Relaxed structures from a DFT study of Y on Si's site in Si3N4 (P63/m)

They can include metastable forms and reference structures, such as a clean host or a free molecule. Learned potentials proposed many of the starting structures, and made any amorphous part.

A periodic cell (N96Si71Y, net moment 1 μB), relaxed in HSE06:
168
Lattice="0 -13.173 0 11.4082 -6.5865 0 -3.8027 6.5865 11.6245" pbc="T T T"
N 5.179 -13.205 0.361
Si 5.385 -14.828 0.629
Si 11.143 -17.05 0.725
N 8.6 -15.342 0.714
Si 9.992 -14.304 0.721
N 1.286 -11.242 0.708
N 9.011 -11.176 0.699
Si 7.431 -10.466 0.714
N -0.029 -8.758 0.727
N 4.801 -8.716 0.73
N 7.619 -8.744 0.68
Si 1.543 -8.052 0.704
Si 9.207 -8.092 0.736
Si 6.238 -7.728 0.719
N 1.335 -6.347 0.691
N 5.177 -4.633 0.722
Si 3.573 -3.972 0.723
N 3.776 -2.272 0.728
N 1.021 -2.153 0.741
Si 2.454 -1.173 0.718
N 9.038 -6.369 0.754
N 10.357 -17.543 2.188
Si 7.791 -15.828 2.178
N 6.197 -15.127 2.177
N 9.958 -13.359 2.178
N 2.492 -13.346 2.183
Y 5.089 -12.192 2.179
Si 2.036 -11.656 2.186
Si 9.799 -11.625 2.179
N 6.745 -10.88 2.18
N 3.489 -10.722 2.186
Si 3.936 -9.053 2.176
N 10.031 -8.549 2.19
N 2.384 -8.35 2.17
N 6.21 -6.79 2.178
Si 1.339 -5.431 2.164
Si 8.975 -5.415 2.194
Si 6.014 -5.07 2.176
N 2.777 -4.48 2.17
N -0.013 -4.37 2.177
N 7.594 -4.377 2.181
Si 0.207 -2.661 2.185
N 8.601 -15.343 3.642
Si 9.991 -14.304 3.635
Si 7.431 -10.467 3.645
N -0.03 -8.76 3.636
N 4.802 -8.716 3.622
Si 1.542 -8.053 3.637
Si 9.207 -8.092 3.644
Si 6.239 -7.728 3.637
N 9.038 -6.37 3.635
N 1.334 -6.348 3.635
N 5.176 -4.633 3.627
Si 3.574 -3.97 3.618
N 3.777 -2.271 3.619
N 1.02 -2.152 3.63
Si 2.455 -1.172 3.647
Si 5.385 -14.827 3.726
N 1.283 -11.245 3.663
N 9.013 -11.174 3.66
Si -0.267 -10.465 3.653
N 7.619 -8.746 3.685
N 5.176 -13.205 3.999
N 3.807 -11.002 4.992
Si 2.192 -11.677 5.084
N 6.587 -10.993 5.102
Si 4.003 -9.262 5.06
N 2.412 -8.562 5.054
N -1.424 -6.781 5.096
N 6.192 -6.791 5.09
Si 1.361 -5.413 5.076
Si 8.994 -5.45 5.096
Si -1.584 -5.053 5.104
Si 6.017 -5.067 5.086
N 0 -4.366 5.11
N 2.783 -4.432 5.08
N 7.62 -4.428 5.083
Si 0.216 -2.654 5.091
Si 7.837 -2.721 5.11
N -1.365 -1.955 5.095
N 2.374 -0.219 5.095
N -1.045 2.199 5.107
Si 5.214 -12.072 5.195
N 6.23 -2.133 5.161
N 1.379 -11.204 6.536
Si -0.211 -10.492 6.547
N 0.001 -8.778 6.536
N 4.818 -8.78 6.514
Si 1.592 -8.107 6.517
Si 9.199 -8.115 6.547
Si -1.383 -7.739 6.542
Si 6.222 -7.748 6.532
N 1.401 -6.385 6.499
N 9.028 -6.393 6.544
N 5.172 -4.631 6.533
Si 3.599 -3.91 6.522
N 3.808 -2.194 6.529
Si 2.426 -1.162 6.548
N 8.636 -15.361 6.553
N 8.985 -11.193 6.558
Si 7.395 -10.498 6.553
N 7.606 -8.783 6.556
N 1.023 -2.178 6.55
Si 5.408 -1.538 6.568
N 5.244 -12.981 6.654
Si 1.394 -5.429 7.932
N 3.809 -10.989 7.98
N 6.594 -10.987 8.016
Si 4.016 -9.271 7.973
N 2.433 -8.574 7.953
N -1.415 -6.792 7.995
N 6.187 -6.799 7.983
Si -1.59 -5.068 8.004
Si 6.011 -5.071 7.981
N 0.005 -4.396 8.015
N 2.783 -4.396 7.966
N 7.608 -4.402 7.981
Si 0.214 -2.68 7.999
Si 7.82 -2.687 8.003
N -1.371 -1.977 7.999
N 6.236 -1.993 8.023
N 2.388 -0.213 7.997
Si -2.419 1.15 7.985
Si 2.213 1.51 7.991
N -1.016 2.172 7.992
Si 5.202 -12.019 8.058
N 1.44 -6.395 9.332
N 0.002 -8.786 9.438
N 4.832 -8.777 9.425
Si 1.602 -8.126 9.41
Si -1.378 -7.748 9.441
Si 6.223 -7.741 9.437
N 5.177 -4.613 9.428
Si 3.59 -3.911 9.429
N 3.803 -2.195 9.434
Si -2.21 -1.519 9.444
Si 2.42 -1.161 9.45
N -2.401 0.202 9.433
N 1.373 1.956 9.436
Si -0.206 2.67 9.443
N -2.775 4.405 9.45
Si 7.399 -10.485 9.457
N 7.61 -8.775 9.455
N -2.42 -4.612 9.461
N 1.013 -2.189 9.461
Si 5.398 -1.53 9.463
N 5.228 0.194 9.488
N 2.425 -8.72 10.816
Si 1.411 -5.484 10.791
Si 5.195 -12.033 10.923
N 3.818 -11.013 10.901
N 6.562 -10.97 10.897
Si 4.034 -9.306 10.871
N -1.427 -6.805 10.896
N 6.181 -6.783 10.884
Si -1.608 -5.089 10.91
Si 6.019 -5.054 10.879
N 2.783 -4.404 10.881
N 7.604 -4.368 10.87
Si 0.201 -2.674 10.915
Si 7.822 -2.658 10.905
N -1.389 -1.971 10.91
N 6.242 -1.958 10.914
N 2.387 -0.203 10.891
Si -2.444 1.17 10.869
Si 2.215 1.521 10.888
N -1.019 2.147 10.883
N 0.006 -4.415 10.996

A periodic cell (N96Si71Y, charge +1, net moment 2 μB), relaxed in HSE06:
168
Lattice="0 -13.173 0 11.4082 -6.5865 0 -3.8027 6.5865 11.6245" pbc="T T T"
N 8.622 -15.309 0.728
Si 5.411 -14.696 0.728
Si 10.03 -14.319 0.726
N 5.213 -12.987 0.727
N 8.965 -11.253 0.728
N 1.371 -11.196 0.725
Si 7.339 -10.658 0.727
Si -0.218 -10.509 0.724
N 4.792 -8.963 0.724
N 7.796 -8.941 0.727
N -0.009 -8.79 0.724
Si 1.572 -8.164 0.724
Si 9.323 -8.018 0.727
Y 4.348 -6.811 0.726
N 1.509 -6.402 0.725
N 9.02 -6.352 0.727
N 5.195 -4.558 0.727
Si 3.599 -3.839 0.727
N 1.04 -2.222 0.727
N 3.801 -2.159 0.728
Si 2.402 -1.152 0.728
N 10.396 -17.578 2.181
Si 7.831 -15.813 2.187
N 6.231 -15.144 2.185
N 2.338 -13.402 2.18
N 10.029 -13.378 2.183
Si 5.16 -12.076 2.197
Si 2.176 -11.688 2.185
Si 9.822 -11.663 2.194
N 3.771 -11.073 2.218
N 6.569 -11.056 2.193
Si 4.042 -9.391 2.17
N 2.487 -8.52 2.166
N 10.072 -8.524 2.182
Si 1.385 -5.436 2.188
Si 8.987 -5.408 2.189
Si 6.052 -4.988 2.245
N 2.841 -4.469 2.171
N 0.006 -4.401 2.165
N 7.638 -4.349 2.182
Si 0.23 -2.688 2.185
N 5.97 -6.659 2.275
N 7.587 -8.757 3.494
N 8.632 -15.33 3.643
Si 5.39 -14.718 3.649
Si 10.045 -14.327 3.642
N 1.367 -11.206 3.634
N 8.978 -11.187 3.627
Si -0.208 -10.493 3.637
Si 7.382 -10.488 3.62
N 0.021 -8.778 3.622
N 4.828 -8.831 3.622
Si 1.615 -8.105 3.634
Si 9.189 -8.088 3.623
Si 6.158 -7.701 3.567
N 1.423 -6.379 3.632
N 9.01 -6.369 3.628
N 1.024 -2.205 3.636
N 3.783 -2.185 3.628
Si 2.405 -1.157 3.642
N 5.211 -12.997 3.652
N 5.213 -4.473 3.683
Si 3.602 -3.894 3.658
Si 5.185 -12.025 5.09
Si 2.21 -11.66 5.085
N 3.802 -10.993 5.094
N 6.587 -10.99 5.075
Si 4.023 -9.279 5.083
N 2.44 -8.558 5.082
N -1.403 -6.789 5.089
N 6.174 -6.797 5.079
Si 1.38 -5.429 5.091
Si 8.987 -5.425 5.088
Si -1.598 -5.066 5.087
Si 6.014 -5.064 5.098
N -0.006 -4.397 5.074
N 2.783 -4.41 5.093
N 7.61 -4.39 5.096
Si 0.201 -2.683 5.087
Si 7.816 -2.673 5.093
N -1.388 -1.973 5.069
N 6.232 -1.97 5.103
N 2.378 -0.213 5.088
N -1.022 2.186 5.084
N 8.619 -15.347 6.547
N 5.222 -12.967 6.545
N 1.374 -11.202 6.527
N 8.975 -11.201 6.536
Si -0.206 -10.496 6.535
Si 7.391 -10.494 6.53
N 0.002 -8.779 6.539
N 4.826 -8.772 6.537
N 7.605 -8.778 6.506
Si 1.599 -8.108 6.534
Si 9.197 -8.106 6.532
Si -1.383 -7.742 6.542
Si 6.217 -7.738 6.523
N 1.416 -6.382 6.535
N 9.021 -6.381 6.536
N 1.011 -2.188 6.533
Si 5.392 -1.518 6.55
N 5.175 -4.617 6.553
Si 3.593 -3.911 6.551
N 3.798 -2.193 6.57
Si 2.407 -1.155 6.551
Si 5.184 -12.012 7.989
N 3.807 -10.979 7.991
N 6.585 -10.986 7.987
Si 4.018 -9.262 7.987
N 2.436 -8.554 7.982
N -1.425 -6.793 7.993
N 6.206 -6.793 7.988
Si 1.381 -5.439 7.99
Si -1.596 -5.069 7.986
Si 6.01 -5.07 7.995
N -0.004 -4.406 7.977
N 2.782 -4.404 8.005
N 7.601 -4.396 8.001
Si 0.216 -2.692 7.99
Si 7.806 -2.681 7.992
N -1.369 -1.974 7.984
N 6.216 -1.974 8.012
N 2.367 -0.213 7.995
Si -2.421 1.157 7.984
Si 2.212 1.522 7.98
N -1.019 2.176 7.989
Si 7.396 -10.493 9.435
N 7.626 -8.779 9.446
N 4.832 -8.746 9.439
Si 1.589 -8.131 9.432
Si -1.397 -7.742 9.439
Si 6.242 -7.742 9.433
N 1.407 -6.41 9.427
N -2.436 -4.617 9.439
N 1.022 -2.243 9.45
Si -2.189 -1.519 9.436
N -2.379 0.207 9.443
N 5.209 0.217 9.45
N 1.411 2.114 9.395
Si -0.201 2.693 9.422
N -2.778 4.384 9.442
N -0.019 -8.77 9.458
N 5.176 -4.602 9.453
Si 3.58 -3.903 9.459
Si 5.385 -1.502 9.457
Si 2.354 -1.115 9.508
N 3.783 -2.171 9.584
N 2.166 -0.073 10.8
Si 2.25 1.598 10.833
Si 5.185 -11.995 10.889
N 6.594 -10.992 10.892
N 3.835 -10.936 10.9
Si 4.029 -9.226 10.894
N 2.43 -8.557 10.896
N -1.466 -6.815 10.9
N 6.228 -6.792 10.894
Si 1.357 -5.489 10.882
Si -1.628 -5.1 10.889
Si 6.019 -5.078 10.886
N -0.032 -4.486 10.856
N 2.766 -4.47 10.886
N 7.612 -4.402 10.912
Si 0.238 -2.804 10.903
Si 7.835 -2.688 10.893
N -1.318 -1.934 10.905
N 6.269 -1.939 10.898
Si -2.417 1.15 10.887
N -0.961 2.117 10.908

A periodic cell (N96Si71Y, charge -3), relaxed in HSE06:
168
Lattice="0 -13.173 0 11.4082 -6.5865 0 -3.8027 6.5865 11.6245" pbc="T T T"
Si 5.872 -15.425 0.721
N 8.806 -15.422 0.718
Si 10.1 -14.336 0.713
Y 2.925 -14.245 0.719
N 4.999 -12.913 0.724
N 1.417 -11.171 0.727
N 8.991 -11.219 0.713
Si -0.179 -10.503 0.728
Si 7.397 -10.538 0.72
N 0.069 -8.787 0.724
N 7.639 -8.828 0.732
N 4.836 -8.713 0.738
Si 1.628 -8.089 0.729
Si 9.231 -8.147 0.727
Si 6.281 -7.77 0.743
N 1.386 -6.377 0.725
N 9.079 -6.419 0.729
N 5.173 -5.084 0.739
Si 3.693 -4.206 0.729
N 4.279 -2.686 0.717
N 0.982 -2.24 0.721
Si 7.767 -15.907 2.036
Si 5.123 -12.012 2.145
N 10.434 -17.613 2.189
N 10.015 -13.379 2.155
Si 9.827 -11.663 2.166
N 6.58 -11.019 2.171
N 3.799 -10.884 2.228
Si 4.034 -9.208 2.199
N 10.036 -8.589 2.199
N 2.457 -8.495 2.191
N 6.319 -6.884 2.236
Si 9.034 -5.468 2.188
Si 1.362 -5.443 2.188
Si 6.075 -5.182 2.193
N 2.8 -4.497 2.188
N 7.642 -4.477 2.215
N -0.001 -4.402 2.207
Si 0.238 -2.674 2.155
N 6.362 -14.943 2.324
Si 2.208 -11.551 2.258
N 2.361 -13.183 2.486
N 8.654 -15.431 3.587
Si 5.395 -14.608 3.642
Si 9.982 -14.348 3.587
N 8.976 -11.225 3.611
Si 7.39 -10.534 3.621
N -0.014 -8.753 3.619
Si 1.58 -8.1 3.635
Si 9.218 -8.135 3.646
N 1.39 -6.383 3.643
N 5.189 -4.643 3.609
Si 3.611 -3.891 3.593
N 3.792 -2.155 3.592
N 5.157 -12.902 3.66
N 1.376 -11.05 3.713
Si -0.232 -10.459 3.655
N 7.635 -8.828 3.678
N 4.834 -8.74 3.669
Si 6.271 -7.786 3.681
N 9.063 -6.409 3.654
N 1.024 -2.185 3.655
Si 2.392 -1.097 3.72
N -1.444 -6.796 5.031
Si 7.809 -2.68 5.022
Si 5.157 -11.99 5.098
Si 2.193 -11.624 5.124
N 6.575 -10.991 5.086
N 3.784 -10.95 5.133
Si 4.004 -9.243 5.109
N 2.429 -8.523 5.087
N 6.218 -6.8 5.109
Si 1.388 -5.42 5.073
Si 8.988 -5.432 5.087
Si -1.595 -5.073 5.06
Si 6.015 -5.074 5.076
N -0.002 -4.396 5.086
N 2.795 -4.396 5.062
N 7.599 -4.403 5.08
Si 0.219 -2.682 5.094
N -1.367 -1.983 5.11
N 6.223 -1.953 5.09
N -1.023 2.181 5.11
N 2.356 -0.179 5.189
N 8.616 -15.373 6.496
N 5.206 -12.959 6.545
N 8.973 -11.182 6.498
Si 7.389 -10.49 6.528
N -0.009 -8.766 6.525
Si 1.586 -8.086 6.533
Si 9.199 -8.101 6.547
Si -1.41 -7.745 6.467
N 1.404 -6.36 6.526
N 9.027 -6.375 6.544
N 5.172 -4.624 6.528
Si 3.593 -3.904 6.523
N 3.802 -2.188 6.532
Si 5.399 -1.512 6.534
N 1.364 -11.186 6.59
Si -0.217 -10.483 6.563
N 4.813 -8.756 6.562
N 7.605 -8.774 6.557
Si 6.216 -7.745 6.563
N 1.023 -2.182 6.556
Si 2.418 -1.15 6.584
N -1.456 -6.774 7.871
Si 5.18 -12.017 7.999
N 3.797 -10.978 8.003
N 6.579 -10.992 7.977
Si 4.007 -9.254 8.038
N 2.419 -8.531 7.972
N 6.176 -6.796 8.003
Si 1.359 -5.402 7.975
Si 6.014 -5.075 7.983
Si -1.61 -5.046 7.959
N -0.019 -4.369 7.959
N 2.781 -4.406 7.972
N 7.604 -4.401 7.968
Si 0.204 -2.665 8.001
Si 7.823 -2.685 7.964
N 6.235 -1.988 7.972
N -1.368 -1.942 7.997
N 2.414 -0.205 8.027
Si -2.413 1.163 7.997
Si 2.211 1.523 8.029
N -1.012 2.193 8.023
Si -1.414 -7.686 9.342
Si 7.374 -10.459 9.428
Si 1.592 -8.021 9.425
N 1.358 -6.315 9.412
N 5.174 -4.643 9.434
N -2.427 -4.464 9.368
Si 3.589 -3.949 9.441
N 1.034 -2.158 9.436
N 3.831 -2.241 9.41
Si -2.22 -1.515 9.446
Si 5.415 -1.548 9.434
Si 2.469 -1.198 9.439
N -2.411 0.202 9.43
N 5.259 0.177 9.43
N -2.781 4.398 9.408
N 4.852 -8.833 9.471
N 7.594 -8.753 9.453
N -0.011 -8.741 9.476
Si 6.185 -7.758 9.459
N 1.387 1.951 9.495
Si -0.194 2.697 9.492
N -1.44 -6.597 10.576
N 2.561 -8.357 10.742
Si -1.595 -4.966 10.82
Si 5.232 -12.055 10.895
N 3.842 -11.061 10.863
N 6.631 -11.026 10.892
N 6.215 -6.792 10.894
Si 1.322 -5.426 10.927
Si 6.025 -5.076 10.885
N 2.779 -4.433 10.893
N 7.604 -4.402 10.854
N -0.004 -4.299 10.859
Si 0.231 -2.624 10.901
N 6.232 -2.004 10.88
N -1.345 -1.908 10.892
N 2.518 -0.295 10.878
Si -2.441 1.143 10.886
Si 2.274 1.409 10.908
N -1.004 2.088 10.895
Si -3.565 3.912 10.91
Si 3.968 -9.317 11.024

A periodic cell (N96Si71Y, charge -2, net moment 1 μB), relaxed in HSE06:
168
Lattice="0 -13.173 0 11.4082 -6.5865 0 -3.8027 6.5865 11.6245" pbc="T T T"
N 1.184 -2.069 0.292
N 8.636 -15.431 0.69
Si 5.445 -14.68 0.724
Si 9.999 -14.376 0.717
N 5.25 -12.955 0.728
N 1.389 -11.182 0.715
N 8.958 -11.238 0.726
Si -0.21 -10.523 0.724
Si 7.396 -10.498 0.719
N -0.01 -8.803 0.731
N 7.579 -8.788 0.679
Si 1.59 -8.154 0.725
Si 9.18 -8.107 0.723
Si 6.228 -7.737 0.727
N 1.506 -6.44 0.696
N 8.985 -6.374 0.698
N 5.164 -4.634 0.735
Si 3.586 -3.881 0.729
N 3.889 -2.191 0.717
Si 2.485 -1.159 0.745
N 4.803 -8.718 0.75
N 10.396 -17.622 2.18
Si 7.838 -15.882 2.162
N 6.294 -15.118 2.169
N 9.815 -13.505 2.174
N 2.446 -13.302 2.177
Si 5.194 -12.004 2.177
Si 9.764 -11.774 2.179
Si 2.233 -11.608 2.179
N 6.588 -10.976 2.179
N 3.83 -10.943 2.185
Si 4.019 -9.238 2.197
N 2.41 -8.598 2.191
N 9.895 -8.483 2.177
N 6.21 -6.798 2.187
Si 1.398 -5.563 2.186
Si 8.981 -5.465 2.178
Si 6.009 -5.077 2.181
N -0.053 -4.795 2.188
N 2.717 -4.374 2.18
N 7.601 -4.414 2.172
Y 0.509 -2.736 2.178
N 8.637 -15.432 3.632
Si 5.442 -14.68 3.616
Si 10 -14.376 3.632
N 5.25 -12.954 3.624
N 1.39 -11.18 3.643
N 8.958 -11.24 3.633
Si -0.21 -10.523 3.636
Si 7.397 -10.498 3.639
N -0.008 -8.804 3.637
N 4.804 -8.72 3.646
Si 9.181 -8.106 3.632
Si 6.228 -7.738 3.646
N 5.162 -4.635 3.627
Si 3.584 -3.881 3.63
N 3.887 -2.191 3.629
Si 2.483 -1.16 3.607
N 7.58 -8.788 3.682
Si 1.593 -8.155 3.658
N 1.509 -6.442 3.675
N 8.985 -6.374 3.658
N 1.186 -2.075 4.066
Si 5.183 -12.016 5.08
Si 2.244 -11.64 5.092
N 6.585 -10.994 5.093
N 3.828 -10.949 5.08
Si 4.021 -9.246 5.095
N 2.42 -8.596 5.114
N -1.403 -6.804 5.065
N 6.191 -6.79 5.1
Si 1.397 -5.436 5.087
Si 8.974 -5.437 5.099
Si -1.579 -5.069 5.071
Si 5.995 -5.071 5.087
N 0.012 -4.388 5.116
N 2.805 -4.428 5.089
N 7.587 -4.404 5.098
Si 7.812 -2.699 5.067
N -1.403 -1.988 5.119
N 6.254 -1.958 5.077
N 2.532 -0.145 5.109
N -1.018 2.157 5.094
Si 0.214 -2.648 5.232
N 8.634 -15.355 6.488
N 5.23 -12.965 6.53
N 1.382 -11.197 6.542
N 8.985 -11.21 6.532
Si -0.206 -10.506 6.541
Si 7.4 -10.503 6.538
N -0.002 -8.788 6.539
N 4.819 -8.743 6.546
Si -1.378 -7.741 6.527
N 1.415 -6.385 6.547
N 5.172 -4.614 6.544
Si 3.587 -3.905 6.537
N 3.792 -2.194 6.523
Si 5.379 -1.519 6.512
Si 2.414 -1.137 6.52
N 7.595 -8.785 6.569
Si 1.588 -8.112 6.55
Si 9.187 -8.112 6.557
Si 6.228 -7.737 6.55
N 9.004 -6.385 6.555
N 1.003 -2.142 6.682
Si 7.803 -2.667 7.915
Si 5.187 -12.021 7.979
N 3.809 -10.973 7.978
N 6.592 -11.003 7.991
Si 4.012 -9.26 7.987
N 2.427 -8.559 8
N -1.391 -6.789 7.972
N 6.197 -6.786 8.002
Si 1.382 -5.43 7.996
Si -1.587 -5.071 7.988
Si 6.012 -5.06 7.995
N 0.001 -4.386 8.024
N 2.787 -4.414 7.992
N 7.603 -4.387 7.974
N -1.397 -1.981 8.021
N 6.209 -1.983 7.955
N 2.41 -0.196 8
Si -2.425 1.156 8.001
Si 2.217 1.52 7.992
N -1.014 2.165 7.993
Si 0.197 -2.666 8.073
N -2.796 4.444 9.303
Si 7.399 -10.506 9.445
N -0.001 -8.782 9.44
N 4.829 -8.771 9.432
N 1.429 -6.379 9.443
N -2.424 -4.617 9.44
Si 3.592 -3.913 9.444
N 3.79 -2.198 9.418
Si 5.382 -1.528 9.419
Si 2.423 -1.147 9.445
N 5.208 0.201 9.424
N 1.377 1.976 9.442
Si -0.21 2.679 9.446
N 7.595 -8.786 9.46
Si 1.588 -8.104 9.45
Si -1.382 -7.726 9.455
Si 6.223 -7.741 9.45
N 5.179 -4.621 9.451
N 1.012 -2.15 9.498
Si -2.225 -1.524 9.462
N -2.397 0.203 9.451
Si 7.819 -2.644 10.753
Si 5.173 -12.026 10.881
N 3.788 -10.991 10.866
N 6.586 -11.015 10.89
Si 4.014 -9.287 10.871
N 2.458 -8.541 10.884
N 6.194 -6.802 10.908
N -1.265 -6.734 10.866
Si 1.379 -5.43 10.897
Si -1.559 -5.056 10.891
Si 6.024 -5.065 10.911
N 0.023 -4.363 10.917
N 2.781 -4.409 10.89
N 7.617 -4.385 10.878
Si 0.214 -2.659 10.932
N -1.389 -2.012 10.896
N 6.201 -1.989 10.859
N 2.393 -0.201 10.9
Si -2.407 1.154 10.909
Si 2.196 1.515 10.9
N -0.996 2.159 10.894

A periodic cell (N96Si71Y, net moment 1 μB), relaxed in HSE06:
168
Lattice="0 -13.173 0 11.4082 -6.5865 0 -3.8027 6.5865 11.6245" pbc="T T T"
N 8.624 -15.312 0.728
Si 5.413 -14.69 0.728
Si 10.033 -14.321 0.727
N 5.226 -12.981 0.727
N 8.972 -11.296 0.728
N 1.379 -11.198 0.723
Si -0.213 -10.515 0.723
Si 7.393 -10.533 0.727
N 4.739 -8.958 0.724
N -0.008 -8.796 0.725
N 7.676 -8.844 0.728
Si 1.573 -8.167 0.724
Si 9.21 -8.091 0.726
Y 4.365 -6.815 0.725
N 1.515 -6.404 0.725
N 9.042 -6.367 0.725
N 5.202 -4.549 0.726
Si 3.603 -3.839 0.727
N 1.035 -2.228 0.726
N 3.801 -2.157 0.727
Si 2.393 -1.158 0.727
N 10.399 -17.581 2.18
Si 7.834 -15.819 2.186
N 6.234 -15.147 2.184
N 2.333 -13.406 2.177
N 10.044 -13.39 2.189
Si 5.194 -12.056 2.189
Si 2.186 -11.691 2.183
Si 9.817 -11.671 2.18
N 3.78 -11.078 2.223
N 6.586 -11.028 2.181
Si 4.03 -9.392 2.171
N 2.47 -8.529 2.175
N 10.055 -8.538 2.181
Si 1.386 -5.435 2.188
Si 8.995 -5.427 2.174
Si 6.056 -4.985 2.248
N 2.846 -4.47 2.172
N 0.008 -4.406 2.17
N 7.645 -4.355 2.182
Si 0.207 -2.686 2.181
N 5.954 -6.649 2.29
N 7.586 -8.754 3.535
N 8.633 -15.332 3.643
Si 5.394 -14.711 3.646
Si 10.048 -14.332 3.644
N 5.227 -12.989 3.645
N 1.371 -11.208 3.631
N 8.979 -11.196 3.626
Si -0.206 -10.499 3.635
Si 7.385 -10.481 3.614
N 0.02 -8.785 3.634
N 4.822 -8.826 3.622
Si 1.611 -8.107 3.639
Si 9.187 -8.096 3.617
Si 6.164 -7.706 3.566
N 1.426 -6.381 3.634
N 9.014 -6.372 3.627
N 1.021 -2.207 3.633
N 3.785 -2.18 3.624
Si 2.4 -1.16 3.638
N 5.219 -4.461 3.688
Si 3.605 -3.89 3.658
Si 5.191 -12.023 5.086
Si 2.213 -11.661 5.082
N 3.804 -10.993 5.095
N 6.59 -10.99 5.075
Si 4.025 -9.278 5.082
N 2.439 -8.56 5.086
N -1.401 -6.792 5.091
N 6.17 -6.795 5.082
Si 1.382 -5.429 5.092
Si 8.987 -5.429 5.083
Si -1.598 -5.067 5.082
Si 6.014 -5.064 5.1
N -0.004 -4.399 5.077
N 2.787 -4.411 5.092
N 7.611 -4.391 5.097
Si 0.201 -2.683 5.084
Si 7.816 -2.675 5.092
N -1.386 -1.973 5.071
N 6.235 -1.966 5.1
N 2.377 -0.213 5.084
N -1.02 2.182 5.083
N 8.622 -15.349 6.546
N 5.221 -12.967 6.543
N 1.376 -11.2 6.524
N 8.977 -11.203 6.534
Si -0.205 -10.497 6.533
Si 7.393 -10.494 6.529
N 0.004 -8.78 6.542
N 4.827 -8.772 6.537
N 7.606 -8.778 6.516
Si 1.6 -8.108 6.537
Si 9.198 -8.108 6.529
Si -1.382 -7.744 6.543
Si 6.219 -7.738 6.523
N 1.418 -6.382 6.537
N 9.023 -6.382 6.535
N 1.013 -2.189 6.531
Si 5.393 -1.518 6.549
Si 2.408 -1.155 6.548
N 5.177 -4.615 6.556
Si 3.595 -3.909 6.552
N 3.8 -2.192 6.556
Si 5.185 -12.015 7.991
N 3.808 -10.98 7.988
N 6.587 -10.991 7.986
Si 4.019 -9.264 7.988
N 2.438 -8.551 7.985
N -1.424 -6.795 7.994
N 6.208 -6.794 7.988
Si 1.388 -5.436 7.994
Si -1.592 -5.069 7.985
Si 6.009 -5.071 8.001
N -0.001 -4.406 7.975
N 2.786 -4.402 8.004
N 7.603 -4.397 7.997
Si 0.217 -2.691 7.99
Si 7.805 -2.681 7.993
N -1.369 -1.976 7.98
N 6.219 -1.973 8.006
N 2.363 -0.212 7.99
Si -2.421 1.156 7.983
Si 2.213 1.521 7.979
N -1.017 2.175 7.988
Si 7.398 -10.498 9.435
N 7.625 -8.785 9.438
N 4.832 -8.748 9.439
Si 1.593 -8.124 9.436
Si -1.402 -7.745 9.441
Si 6.245 -7.746 9.433
N 1.423 -6.402 9.434
N -2.432 -4.621 9.438
N 1.016 -2.239 9.449
Si -2.194 -1.521 9.432
N -2.376 0.205 9.44
N 5.212 0.215 9.448
N 1.416 2.126 9.39
Si -0.198 2.697 9.422
N -2.781 4.381 9.443
N -0.017 -8.765 9.457
N 5.177 -4.61 9.456
Si 3.584 -3.895 9.465
N 3.783 -2.168 9.541
Si 5.384 -1.509 9.46
Si 2.36 -1.12 9.507
N -0.024 -4.491 10.85
N 2.151 -0.063 10.783
Si 2.253 1.602 10.83
Si 5.193 -12.014 10.901
N 6.597 -10.994 10.891
N 3.842 -10.942 10.899
Si 4.032 -9.233 10.895
N 2.432 -8.56 10.897
N -1.47 -6.818 10.9
N 6.242 -6.804 10.889
Si 1.391 -5.469 10.89
Si -1.618 -5.103 10.888
Si 6.014 -5.086 10.9
N 2.783 -4.441 10.897
N 7.614 -4.406 10.906
Si 0.226 -2.804 10.901
Si 7.813 -2.686 10.896
N 6.252 -1.952 10.896
N -1.334 -1.944 10.896
Si -2.417 1.151 10.887
N -0.957 2.117 10.907
